Relaxed structures from a DFT study of these cases:
- bulk wurtzite Al0.75Sc0.25N; ordered alloy with zigzag chains of the rarer cation, stress-free
- bulk hcp Hf; stress-free
- a shorted capacitor of wurtzite Al0.75Sc0.25N (0001) between Hf(0001) electrodes; 8 cation planes thick, ordered alloy with zigzag chains of the rarer cation, hcp Hf strained to fit the film, single domain

They can include metastable forms, forms that only their symmetry keeps from distorting, and reference structures, such as a clean host or a free molecule. Many lattices were held, and may come from another functional. Learned potentials proposed many of the starting structures, and made any amorphous part.

A periodic stack of film and electrode (24 Al, 16 Hf, 32 N and 8 Sc atoms), relaxed in r2SCAN+rVV10 with its third lattice vector free:
80
Lattice="6.4267 0 0 -3.2458 5.5843 0 1.7335 -0.8487 29.8126" pbc="T T T"
N 3.38 -0.046 1.791
N 4.823 2.814 1.774
N 1.625 2.991 1.774
N 6.411 0.008 2.106
Sc 1.727 1.029 2.441
Al 4.83 0.971 2.443
Al 3.223 3.74 2.435
Al 0.02 3.758 2.399
N 4.7 1.034 4.309
N 3.213 3.594 4.305
N -0.014 3.74 4.315
N 1.708 1.008 4.55
Sc 6.392 -0.007 4.872
Al 4.805 2.808 4.934
Al 3.256 0.008 4.958
Al 1.608 2.848 4.96
N 3.359 -0.051 6.823
N 4.834 2.824 6.841
N 1.608 2.966 6.824
N 6.365 -0.022 6.997
Sc 1.674 0.987 7.389
Al 0.014 3.758 7.445
Al 4.819 0.967 7.452
Al 3.214 3.73 7.453
N 4.716 1.027 9.324
N 3.215 3.611 9.325
N -0.008 3.745 9.353
N 1.703 1.005 9.502
Sc 6.398 -0.003 9.911
Al 4.809 2.809 9.938
Al 3.249 0.018 9.958
Al 1.613 2.838 9.958
N 3.347 -0.039 11.835
N 4.833 2.822 11.847
N 1.611 2.949 11.835
N 6.37 -0.019 12.014
Al 0.012 3.756 12.436
Sc 1.669 0.985 12.451
Al 4.82 0.972 12.461
Al 3.218 3.728 12.46
N 4.719 1.03 14.331
N 3.22 3.61 14.332
N -0.01 3.742 14.348
N 1.684 0.993 14.579
Al 3.263 0.006 14.956
Sc 6.367 -0.021 14.988
Al 4.812 2.809 14.965
Al 1.61 2.853 14.958
N 3.396 -0.041 16.814
N 1.636 2.989 16.818
N 4.852 2.831 16.891
N 6.387 -0.012 17.104
Sc 1.718 1.009 17.336
Al 4.821 0.968 17.526
Al 3.222 3.727 17.527
Al 0.057 3.781 17.496
Hf 6.437 0.025 19.801
Hf 4.847 2.818 19.838
Hf 3.288 0.024 19.985
Hf 1.637 2.856 19.973
Hf 1.653 0.962 22.38
Hf 4.88 0.984 22.371
Hf 0.014 3.759 22.4
Hf 3.272 3.772 22.37
Hf 6.467 0.004 24.923
Hf 1.65 2.862 24.902
Hf 4.827 2.852 24.871
Hf 3.269 0.001 24.97
N -1.601 4.698 26.17
N 1.644 4.689 26.195
Hf 1.632 0.988 27.438
Hf 0.005 3.746 27.42
Hf 4.843 0.96 27.468
Hf 3.298 3.823 27.463
N 6.401 0.052 28.932
N 4.88 2.804 28.951
Al 4.838 -0.841 29.739
Al 3.261 1.88 29.704
Al 0.126 1.952 29.663
Sc 1.801 -0.783 29.807
